Relaxed point defects in NC4Ta5 (I4/m)

Each is one defect in a periodic cell, named by the atoms that it adds and removes. Nearby atoms may have rearranged, and its site needn't be the most stable one. Unless it was free, the lattice is the bulk crystal's, which may come from another functional.

One interstitial H atom (C16HN4Ta20), relaxed in r2SCAN with the lattice free:
41
Lattice="0.0394 -14.1218 -0.0194 0.0621 -21.1765 4.4195 -7.1499 21.2024 0.0245" pbc="T T T"
C -2.801 -5.638 0.005
Ta -4.86 0.752 0.006
Ta -0.763 2.158 0.013
C -5.668 2.811 0.001
C -4.279 5.654 0.008
Ta -6.354 11.936 0.015
N -7.122 14.141 0.031
Ta -2.147 -0.699 0.136
Ta -3.546 3.541 0.053
C -0.657 -19.079 2.201
Ta -1.268 -16.922 2.216
C -2.086 -14.858 2.22
Ta 0.023 -14.097 2.244
Ta -2.765 -12.756 2.214
C -0.662 -12.039 2.208
N -3.494 -10.57 2.205
Ta -1.199 -9.969 2.171
Ta -4.431 -8.386 2.185
C -2.073 -7.751 2.186
C -4.94 -6.314 2.211
Ta -2.742 -5.67 2.214
Ta -5.68 -4.256 2.221
N -3.526 -3.518 2.212
C -6.33 -2.098 2.214
Ta -4.298 -1.341 2.224
Ta -7.042 0.017 2.19
C -4.943 0.742 2.225
Ta -5.751 2.778 2.217
C -6.411 4.961 2.221
H -2.525 -8.603 2.785
C -1.319 -31.041 4.402
Ta -0.678 -26.056 4.405
C -1.338 -23.971 4.41
C -2.754 -19.746 4.418
Ta -6.28 -16.283 4.412
Ta -2.149 -14.854 4.364
Ta -4.845 -13.349 4.419
C -5.621 -11.302 4.426
Ta -3.497 -10.566 4.394
C -4.221 -8.454 4.424
N -7.079 0.032 4.436
